Relaxed structures from a DFT study of the reaction H2O* → OH* + H* on Mo(110) precovered with 10.7 F per nm²

They can include metastable forms and reference structures, such as a clean host or a free molecule. Learned potentials proposed many of the starting structures, and made any amorphous part.

A slab (F12Mo64), relaxed in rev-vdW-DF2 with the first 32 atoms held:
76
Lattice="10.9074 0 0 -3.6358 10.2836 0 0 0 22.5" pbc="T T F"
Mo 0 0 6
Mo 2.727 0 6
Mo 5.454 0 6
Mo 8.181 0 6
Mo -0.909 2.571 6
Mo 1.818 2.571 6
Mo 4.545 2.571 6
Mo 7.272 2.571 6
Mo -1.818 5.142 6
Mo 0.909 5.142 6
Mo 3.636 5.142 6
Mo 6.363 5.142 6
Mo -2.727 7.713 6
Mo 0 7.713 6
Mo 2.727 7.713 6
Mo 5.454 7.713 6
Mo 0.909 1.285 8.226
Mo 3.636 1.285 8.226
Mo 6.363 1.285 8.226
Mo 9.089 1.285 8.226
Mo 0 3.856 8.226
Mo 2.727 3.856 8.226
Mo 5.454 3.856 8.226
Mo 8.181 3.856 8.226
Mo -0.909 6.427 8.226
Mo 1.818 6.427 8.226
Mo 4.545 6.427 8.226
Mo 7.272 6.427 8.226
Mo -1.818 8.998 8.226
Mo 0.909 8.998 8.226
Mo 3.636 8.998 8.226
Mo 6.363 8.998 8.226
Mo -0.891 2.55 10.439
Mo 4.551 2.552 10.418
Mo 3.622 5.133 10.443
Mo -2.72 7.706 10.398
Mo 2.719 7.712 10.436
Mo 2.746 0 10.479
Mo 5.458 0.001 10.456
Mo 1.802 2.574 10.475
Mo 7.273 2.57 10.471
Mo -1.81 5.129 10.474
Mo 0.922 5.132 10.506
Mo 6.374 5.128 10.493
Mo 0.031 7.701 10.503
Mo 5.475 7.694 10.488
Mo -3.623 10.264 10.495
Mo 4.553 10.274 10.479
Mo -0.966 6.501 12.549
Mo 3.583 1.3 12.622
Mo 6.367 1.254 12.641
Mo 9.068 1.274 12.621
Mo 2.915 3.814 12.629
Mo 5.4 3.85 12.616
Mo 4.498 6.505 12.587
Mo -1.757 8.953 12.624
Mo 3.697 9.025 12.583
Mo 0.976 1.354 12.721
Mo 8.381 3.736 12.682
Mo -0.064 3.788 12.692
Mo 7.386 6.413 12.684
Mo 6.588 8.836 12.664
Mo 1.039 8.929 12.677
Mo 1.97 6.449 12.782
F 0.125 5.487 14.024
F 5.698 5.535 14.021
F 2.146 0.242 14.134
F 10.303 0.311 14.052
F 7.607 0.379 14.1
F 4.825 0.464 14.113
F 6.593 2.942 14.077
F 4.943 8.157 14.082
F 8.214 5.192 14.231
F 0.675 2.722 14.322
F 2.601 5.016 14.29
F 1.535 7.779 14.371
